Relaxed structures: amorphous Zn66W18Mg9Ga7 oxide

A learned potential made each cell by melting and quenching, and DFT then relaxed it at 0 K.

A cell of the glass, with its volume free (Ga2Mg4O59W8Zn28), relaxed in r2SCAN+rVV10:
101
Lattice="10.7255 0 0 0 10.7255 0 0 0 10.7255" pbc="T T T"
Zn 9.198 1.915 0.086
O 7.981 4.724 0.107
O 4.864 3.422 0.196
O 2.08 2.437 0.283
O 3.581 5.816 0.351
O 8.7 0.135 0.737
O 8.367 8.011 0.816
O 7.21 2.339 0.852
O 10.231 5.737 1.011
O 1.518 7.59 1.041
Zn 10.274 7.766 0.977
O 6.07 9.713 1.057
O 6.075 6.582 1.176
Zn 1.834 9.471 1.194
O 3.515 10.29 1.394
W 7.791 9.601 1.513
O 9.922 2.634 1.743
Zn 3.725 4.033 1.662
Ga 1.04 2.506 1.824
Zn 1.331 5.948 2.007
Zn 9.095 4.575 2.119
O 10.685 9.506 2.085
O 1.873 4.115 2.362
Zn 4.676 9.218 2.564
O 1.471 0.923 2.676
Zn 6.387 2.635 2.675
O 7.152 4.519 2.776
Zn 3.445 0.951 2.927
O 4.481 2.579 2.893
W 6.171 6.115 2.864
O 4.613 5.164 3.224
O 7.798 9.852 3.273
O 7.587 7.026 3.53
Zn 9.217 2.335 3.669
O 5.016 7.628 3.662
W 0.392 10.217 3.744
O 9.985 4.145 3.855
O 1.564 6.437 3.91
O 4.789 10.6 3.955
O 7.368 1.911 4.196
Zn 1.349 4.436 4.316
O 10.139 0.82 4.388
O 1.992 9.844 4.447
Mg 6.606 0.089 4.619
Zn 4.125 3.527 4.607
Zn 3.411 6.752 4.575
O 10.273 8.814 4.627
O 2.277 2.612 4.753
Zn 8.555 7.905 4.903
Zn 0.547 7.254 5.292
Zn 3.69 10.209 5.509
O 3.313 5.109 5.641
Zn 9.713 4.654 5.661
Zn 5.675 7.86 5.792
O 7.289 9.013 5.867
Zn 7.118 2.748 5.979
O 9.405 6.558 6.041
O 3.841 8.337 6.057
O 5.229 3.012 6.319
O 0.801 4.118 6.26
O 6.288 6.144 6.336
W 1.856 2.345 6.541
O 5.957 0.129 6.627
O 3.088 0.972 6.632
O 8.32 1.112 6.819
Zn 4.916 4.903 6.784
O 0.323 1.591 6.93
O 8.446 3.832 6.859
O 1.191 7.115 7.106
Mg 1.974 5.291 7.329
Zn 7.829 5.666 7.299
W 7.665 10.255 7.334
Zn 2.618 8.383 7.508
Zn 4.877 1.483 7.64
O 9.288 9.291 7.604
O 1.286 9.876 7.641
Zn 10.044 7.385 7.784
Mg 9.439 2.385 7.865
O 2.494 3.246 8.008
O 3.752 5.693 8.209
O 6.768 2.659 8.838
O 8.793 6.312 8.897
W 0.15 10.054 8.977
O 7.126 10.209 9.01
O 9.748 0.746 9.114
O 4.392 0.528 9.242
O 0.891 5.367 9.249
O 3.189 7.934 9.352
O 5.971 5.331 9.484
O 10.022 3.271 9.559
Zn 1.363 3.49 9.624
O 5.756 7.854 9.602
W 4.443 6.495 9.674
O 10.603 8.355 9.675
Zn 5.349 9.752 9.803
Zn 1.561 7 9.934
Ga 9.796 5.086 9.96
W 6.547 3.545 10.339
Mg 7.356 6.698 10.288
O 1.313 10.522 10.282
Zn 3.127 0.911 10.541

A cell of the glass, with its volume free (Ga4Mg4O59W7Zn28), relaxed in r2SCAN+rVV10:
102
Lattice="10.8742 0 0 0 10.8742 0 0 0 10.8742" pbc="T T T"
Zn 6.031 10.711 0.015
O 8.601 7.389 0.089
O 7.717 0.851 0.238
O 5.396 6.619 0.195
Ga 3.635 1.668 0.293
O 0.325 6.439 0.617
Zn 1.105 10.354 0.67
O 4.563 3.567 0.86
O 10.696 3.702 0.877
O 3.607 8.246 1.119
O 10.344 9.187 1.133
O 5.037 0.898 1.238
Zn 2.213 6.541 1.495
O 6.19 9.32 1.534
W 5.307 7.788 1.68
O 2.797 2.169 2.143
O 6.916 6.713 2.249
O 1.596 9.995 2.531
W 3.971 3.624 2.588
W 10.181 3.674 2.558
O 3.342 5.279 2.667
O 8.773 4.712 2.806
O 9.745 7.209 2.751
Ga 0.167 8.677 2.809
Zn 5.455 0.213 2.899
O 9.924 1.978 3.075
O 1.56 7.401 3.135
O 5.583 3.494 3.345
Zn 2.383 0.691 3.361
O 4.797 7.648 3.402
Mg 2.989 8.761 3.528
O 0.654 4.351 3.576
W 8.2 6.819 3.555
O 3.976 10.533 3.965
O 6.806 0.513 4.25
O 7.774 8.36 4.31
O 10.381 9.474 4.333
Mg 10.262 0.525 4.351
O 3.195 3.244 4.493
Zn 1.011 6.133 4.496
Zn 6.347 4.238 4.921
O 7.645 5.71 4.908
O 1.227 1.008 4.954
Zn 1.292 2.973 5.002
O 10.104 6.542 5.255
O 7.983 3.116 5.4
Zn 5.018 7.242 5.363
O 3.287 8.214 5.449
W 7.203 1.482 5.707
Ga 10.366 8.307 5.755
Zn 4.363 9.846 5.76
O 8.989 0.753 5.86
Zn 3.743 1.98 5.947
Zn 9.2 4.752 5.915
Zn 3.465 4.704 5.977
O 5.207 5.443 6.013
Mg 7.556 9.487 6.019
O 5.63 2.458 6.061
O 10.677 3.439 6.151
O 1.879 5.811 6.259
O 5.822 8.71 6.398
Zn 1.655 10.755 6.535
O 0.971 8.89 6.783
O 3.57 0.318 6.932
O 9.05 8.732 6.961
O 6.748 0.334 7.102
Zn 10.147 1.849 7.112
O 2.674 3.267 7.111
Zn 2.423 7.572 7.055
Zn 0.97 4.508 7.402
O 8.308 5.111 7.602
Zn 6.344 5.346 7.675
Zn 8.602 7.074 7.914
O 0.425 0.514 7.982
Zn 5.084 0.494 8.245
Zn 5.554 8.377 8.312
Mg 10.707 9.36 8.322
O 8.896 1.996 8.715
Zn 3.662 3.243 8.734
O 6.801 7.004 8.681
O 3.609 7.619 8.695
O 4.912 4.743 8.916
O 10.285 7.37 8.906
O 0.063 4.144 8.972
Zn 9.062 4.121 9.16
Zn 1.39 1.325 9.391
O 9.137 9.975 9.425
O 4.946 1.93 9.546
O 5.106 9.832 9.475
Ga 4.056 6.135 9.78
W 9.117 0.757 10.033
O 0.995 8.963 10.006
Zn 3.109 9.176 9.974
O 2.384 2.757 10.152
Zn 6.009 3.381 10.324
O 7.622 4.29 10.397
O 2.645 0.162 10.513
Zn 1.206 4.361 10.479
Zn 7.243 6.153 10.462
O 2.625 5.632 10.735
W 10.332 7.761 10.718
O 10.686 1.009 10.866

A cell of the glass, with its volume free (Ga2Mg4O59W8Zn28), relaxed in r2SCAN+rVV10:
101
Lattice="11.0601 0 0 0 11.0601 0 0 0 11.0601" pbc="T T T"
Zn 2.984 0.699 0.016
O 10.888 1.409 0.053
O 6.275 8.278 0.08
O 5.167 0.112 0.234
O 10.201 6.068 0.309
O 2.072 10.067 0.288
Ga 3.342 3.983 0.554
O 1.78 5.138 0.844
Zn 9.766 7.876 1.035
O 2.872 2.264 1.05
Zn 9.216 2.287 1.066
O 8.375 4.202 1.09
Zn 6.911 0.613 1.459
Zn 1.134 1.941 1.699
O 4.402 4.911 1.721
Zn 10.977 4.962 1.734
W 6.583 8.282 1.826
O 5.853 2.237 2.035
Zn 3.055 6.25 1.965
Zn 1.393 9.516 2.044
O 8.158 7.504 2.108
O 10.748 3.077 2.156
O 6.606 9.983 2.379
O 10.83 8.6 2.494
O 8.561 1.108 2.563
O 5.382 7.314 2.716
O 2.538 7.941 2.679
O 0.944 0.301 2.875
Zn 10.204 0.603 3.339
Mg 5.323 5.401 3.416
O 3.756 0.989 3.626
W 5.118 2.098 3.635
O 10.452 5.466 3.586
Zn 8.18 2.476 3.829
Zn 10.809 7.343 3.879
Zn 10.915 3.597 4.093
O 3.379 6.001 4.11
O 7.442 4.127 4.321
Zn 2.124 0.347 4.401
O 4.682 3.681 4.375
O 6.41 1.364 4.636
W 2.773 7.767 4.572
O 2.564 9.549 4.625
O 1.615 3.34 4.72
Zn 8.829 5.456 4.715
O 9.939 1.971 4.763
O 9.124 7.464 5.142
O 6.092 6.149 5.183
Zn 3.046 4.42 5.295
O 1.222 7.261 5.334
O 4.236 7.856 5.761
O 7.727 9.998 5.891
Zn 1.396 2.413 6.325
Zn 7.306 3.843 6.297
W 9 8.839 6.329
Zn 6.683 0.52 6.406
O 2.098 0.568 6.351
O 9.218 4.503 6.438
O 10.566 9.704 6.364
Zn 9.427 2.164 6.587
W 5.219 6.235 6.714
O 3.472 5.644 6.972
O 7.598 2.07 7.087
O 3.287 2.913 7.056
Zn 1.237 10.076 7.129
O 4.999 10.994 7.14
Mg 4.401 9.103 7.295
Ga 3.588 1.149 7.415
O 5.944 4.706 7.433
O 11.031 2.549 7.567
O 2.492 8.783 7.677
Zn 10.517 4.595 7.781
O 5.815 7.535 7.816
Zn 1.77 7.075 7.862
O 8.637 8.204 7.923
O 1.083 5.408 8.406
Mg 2.606 4.095 8.479
O 9.446 1.1 8.848
O 0.788 10.938 8.938
O 5.753 1.74 9.06
Mg 7.73 2.014 9.117
O 3.485 0.546 9.175
Zn 5.516 3.754 9.207
O 7.042 10.291 9.168
W 0.159 1.533 9.325
Zn 7.134 8.132 9.335
O 4.625 9.32 9.287
O 1.596 2.616 9.436
W 5.376 11.035 9.539
O 7.387 3.881 9.628
O 10.004 4.05 9.657
O 3.888 4.31 9.892
O 1.387 7.763 9.904
Zn 2.901 8.919 9.878
O 7.928 6.476 10.048
Zn 0.412 9.421 10.336
Zn 8.752 10.773 10.266
Zn 0.854 5.966 10.358
W 8.639 4.916 10.533
O 9.655 9.234 10.717
O 7.921 1.276 10.994

A cell of the glass, with its volume free (Ga4Mg3O57W7Zn27), relaxed in r2SCAN+rVV10:
98
Lattice="10.858 0 0 0 10.858 0 0 0 10.858" pbc="T T T"
O 6.965 5.24 0.023
Mg 0.268 4.502 0.31
O 1.68 7.97 0.298
O 6.818 7.912 0.443
O 9.317 9.202 0.481
Zn 0.653 1.131 0.587
O 2.055 5.111 0.837
Zn 10.65 7.605 0.77
Zn 2.508 9.559 0.999
Mg 5.254 0.842 1.247
Zn 8.137 1.464 1.166
O 4.466 4.583 1.173
O 6.526 2.368 1.412
Ga 6.232 4.133 1.376
O 1.262 2.864 1.467
O 7.075 10.495 1.518
O 9.693 4.261 1.59
W 7.819 8.842 1.605
O 9.863 1.331 1.835
O 3.733 2.081 1.794
W 2.932 3.729 1.845
O 9.109 7.164 1.886
O 4.098 10.209 2.034
O 1.33 10.736 2.067
Ga 8.771 5.473 2.494
Zn 10.497 2.948 2.717
O 7.014 4.974 2.851
Zn 2.861 0.663 2.966
Zn 10.493 10.707 2.965
O 6.765 8.209 3.122
O 9.128 9.355 3.12
Zn 4.922 9.021 3.289
O 1.06 7.708 3.42
O 2.842 4.138 3.55
O 3.814 7.448 3.707
Zn 10.052 7.694 3.962
O 9.206 5.95 4.28
O 5.384 2.532 4.365
Zn 6.984 6.721 4.441
Zn 6.719 3.834 4.48
O 10.678 3.356 4.57
W 2.322 7.593 4.709
O 10.54 0.58 4.798
O 2.706 1.383 4.752
Zn 8.179 9.552 4.778
Zn 5.848 0.841 4.879
O 4.783 10.131 5.036
Zn 3.717 3.084 5.116
O 7.701 0.496 5.21
Zn 0.991 1.997 5.201
Zn 9.133 1.919 5.281
O 1.997 9.225 5.49
O 6.223 5.398 5.572
O 1.675 6.225 5.622
O 8.264 3.609 5.685
Ga 9.818 4.764 5.651
O 7.18 8.195 5.819
O 9.811 8.564 5.753
Zn 0.148 9.996 6.015
Mg 3.09 10.791 6.017
Zn 5.403 8.712 6.245
O 3.99 7.422 6.375
Zn 4.587 5.562 6.529
O 3.448 4.081 6.672
O 8.899 6.103 7.015
Zn 7.991 0.288 7.128
Zn 7.348 4.768 7.142
Ga 8.537 7.936 7.113
O 1.25 0.418 7.166
O 0.026 4.398 7.153
Zn 1.849 4.918 7.227
O 9.539 1.587 7.35
O 3.803 0.986 7.544
O 6.557 1.442 7.756
O 5.582 9.6 8.022
O 8.583 9.607 7.957
Zn 3.575 7.626 8.236
W 5.236 0.447 8.445
O 5.858 5.472 8.356
O 2.831 9.385 8.359
Zn 9.858 5.359 8.555
O 8.43 3.817 8.662
O 2.348 6.198 8.724
O 0.28 9.022 8.809
W 1.445 10.461 8.803
O 7.632 7.367 8.907
W 9.425 2.336 9
Zn 0.911 7.292 9.28
O 10.715 0.574 9.605
Zn 9.341 9.96 9.62
O 10.815 3.145 9.799
W 6.339 6.522 9.774
O 8.322 1.368 10.033
O 4.625 7.231 9.966
O 5.108 0.664 10.186
O 10.494 6.134 10.168
O 2.249 0.202 10.331
Zn 2.986 6.439 10.751

A cell of the glass, with its volume free (Ga2Mg4O59W8Zn28), relaxed in r2SCAN+rVV10:
101
Lattice="10.7949 0 0 0 10.7949 0 0 0 10.7949" pbc="T T T"
W 8.546 8.284 0.03
O 5.452 2.748 0.141
Zn 3.827 9.844 0.239
Zn 3.676 2.039 0.518
O 9.365 6.568 0.468
O 1.989 9.024 0.473
O 0.161 1.781 0.92
Zn 2.758 5.108 0.979
O 8.583 3.665 1.094
O 6.706 6.119 1.097
O 4.701 8.389 1.104
O 1.259 6.629 1.185
O 3.407 0.452 1.599
O 8.757 0.937 1.656
O 2.919 3.337 1.806
W 5.224 6.873 1.812
O 8.426 8.537 1.943
W 1.403 8.272 2.082
W 9.633 2.523 2.164
O 10.721 4.187 2.336
Zn 10.024 5.975 2.277
Zn 7.312 4.675 2.385
O 0.44 9.844 2.359
Zn 1.582 0.655 2.527
O 3.906 5.78 2.496
Zn 9.317 10.141 2.626
Zn 1.484 3.452 3.142
O 5.974 3.566 3.053
Zn 4.42 0.385 3.211
O 2.767 8.252 3.189
O 0.024 7.515 3.274
O 0.2 1.859 3.445
Zn 4.163 3.829 3.373
O 5.838 7.421 3.385
O 8.454 5.823 3.53
O 8.611 2.643 3.722
Zn 7.792 7.658 3.655
Zn 6.744 2.111 3.981
O 2.679 0.356 4.124
O 5.862 0.487 4.374
O 9.187 10.264 4.536
O 2.702 3.402 4.621
Zn 3.439 6.867 4.754
O 1.718 6.062 4.987
Ga 0.433 7.354 5.093
Mg 9.875 1.995 5.195
Zn 8.955 5.158 5.287
O 7.385 8.558 5.327
O 4.82 5.605 5.369
Zn 3.053 9.833 5.402
Zn 2.383 1.717 5.562
O 5.517 2.989 5.749
Zn 1.418 4.413 5.836
O 10.196 3.84 5.883
O 1.287 8.745 5.928
W 8.147 10.182 6.035
O 7.971 1.202 6.096
O 9.801 6.823 6.141
O 3.897 8.268 6.056
O 0.546 1.191 6.214
Mg 5.547 1.004 6.329
Zn 5.773 8.266 6.381
W 5.66 4.571 6.533
O 7.39 4.943 6.482
O 3.64 0.59 6.627
Zn 0.371 10.192 6.705
O 6.474 10.068 7.151
O 9.346 9.73 7.277
O 1.644 3.407 7.423
Mg 2.296 8.219 7.596
Zn 10.338 3.649 7.82
O 5.831 6.885 7.846
O 2.879 6.233 7.949
Ga 9.852 6.943 7.963
Zn 1.123 1.529 8.09
O 5.686 1.989 8.087
O 4.779 4.531 8.179
O 1.622 10.292 8.364
Zn 3.487 0.492 8.523
Zn 2.979 3.858 8.691
O 0.647 7.644 8.734
O 10.006 5.275 8.842
W 4.341 6.683 8.875
O 10.374 2.172 9.135
O 8.576 7.658 9.072
O 3.819 8.381 9.071
Zn 6.383 10.109 9.102
O 7.525 3.808 9.275
O 2.681 2.044 9.589
W 6.534 2.359 9.583
O 4.815 0.112 9.821
O 7.633 0.926 9.821
Zn 0.778 9.325 9.769
Zn 0.705 6.139 10.011
O 1.812 4.598 10.173
Zn 8.693 4.95 10.301
Zn 0.996 2.888 10.422
Mg 9.508 0.915 10.46
O 6.911 8.9 10.523
O 9.76 9.649 10.544
O 4.342 6.041 10.586

A cell of the glass, with its volume free (Ga4Mg4O58W7Zn27), relaxed in r2SCAN+rVV10:
100
Lattice="10.687 0 0 0 10.687 0 0 0 10.687" pbc="T T T"
O 9.919 0.185 0.004
Zn 9.034 8.503 0.064
O 1.578 2.034 0.279
Ga 7.5 2.737 0.298
O 0.461 5.317 0.292
O 8.775 6.479 0.408
Zn 3.552 6.727 0.434
O 6.725 8.114 0.424
O 5.5 2.434 0.736
Mg 6.858 6.188 0.782
Zn 0.633 7.254 0.774
W 0.737 0.569 0.893
O 1.988 9.963 0.92
Zn 4.867 4.238 1.139
O 3.098 4.884 1.119
W 5.877 9.463 1.346
O 4.534 8.072 1.689
O 9.975 8.413 1.774
O 2.133 7.323 1.896
O 8.098 2.58 1.986
O 7.229 10.344 2.097
O 6.155 5.137 2.233
Ga 2.956 8.999 2.252
Zn 4.96 1.675 2.395
O 4.528 10.347 2.496
O 0.279 0.752 2.582
O 9.431 5.212 2.793
Ga 9.153 7.01 2.792
Zn 7.74 4.187 2.975
Zn 2.357 5.824 3.03
O 7.403 7.541 3.135
Mg 8.072 1.139 3.25
Zn 10.637 9.464 3.436
O 3.183 1.962 3.479
O 1.533 4.145 3.624
O 1.919 9.462 3.725
O 6.201 1.618 3.853
Zn 6.06 6.247 3.887
O 3.996 4.917 4.101
Zn 10.361 4.239 4.172
O 9.976 7.835 4.331
Zn 5.332 10.676 4.437
Zn 2.253 0.528 4.501
O 9.466 2.497 4.548
O 9.132 10.619 4.509
W 3.024 3.439 4.586
Zn 8.183 8.716 4.605
O 7.123 4.739 4.799
O 2.208 6.782 4.95
O 5.02 7.34 5.242
Zn 6.344 3.017 5.27
Zn 2.98 8.564 5.261
O 6.639 9.598 5.28
O 3.753 10.419 5.444
Zn 0.395 6.884 5.625
O 0.779 0.848 5.716
O 4.427 2.949 5.787
W 9.735 1.252 5.861
O 10.206 5.152 5.912
Zn 3.727 6.067 5.885
O 1.969 3.44 6.061
Zn 8.282 5.579 6.16
O 7.511 1.865 6.331
O 7.97 7.532 6.366
Ga 6.142 8.129 6.485
Mg 7.083 0.071 6.77
O 2.81 8.722 7.248
O 9.051 10.593 7.161
O 9.899 2.44 7.334
Zn 0.411 4.062 7.333
O 0.341 8.018 7.264
Zn 3.96 10.379 7.37
O 4.186 5.271 7.52
Zn 3.585 3.202 7.618
O 7.169 4.666 7.62
Zn 9.174 8.495 7.569
O 5.75 9.652 7.675
Zn 7.979 2.901 7.919
O 6.007 7.046 8.154
O 3.747 1.271 8.41
O 9.773 5.249 8.541
W 5.685 5.221 8.613
W 1.53 8.637 8.629
O 1.823 3.505 8.683
Zn 1.867 1.575 8.891
O 1.327 10.421 8.911
O 5.148 3.491 8.963
Zn 8.764 0.312 9.134
O 8.21 9.109 9.152
Mg 6.292 8.706 9.251
O 7.366 1.675 9.405
Zn 5.235 1.549 9.643
O 2.74 7.783 9.681
O 0.151 8.093 9.79
W 9.488 4.939 10.249
O 7.439 4.535 10.313
O 5.207 5.856 10.318
O 9.528 3.148 10.39
O 5.452 10.3 10.505
Zn 1.923 4.048 10.563
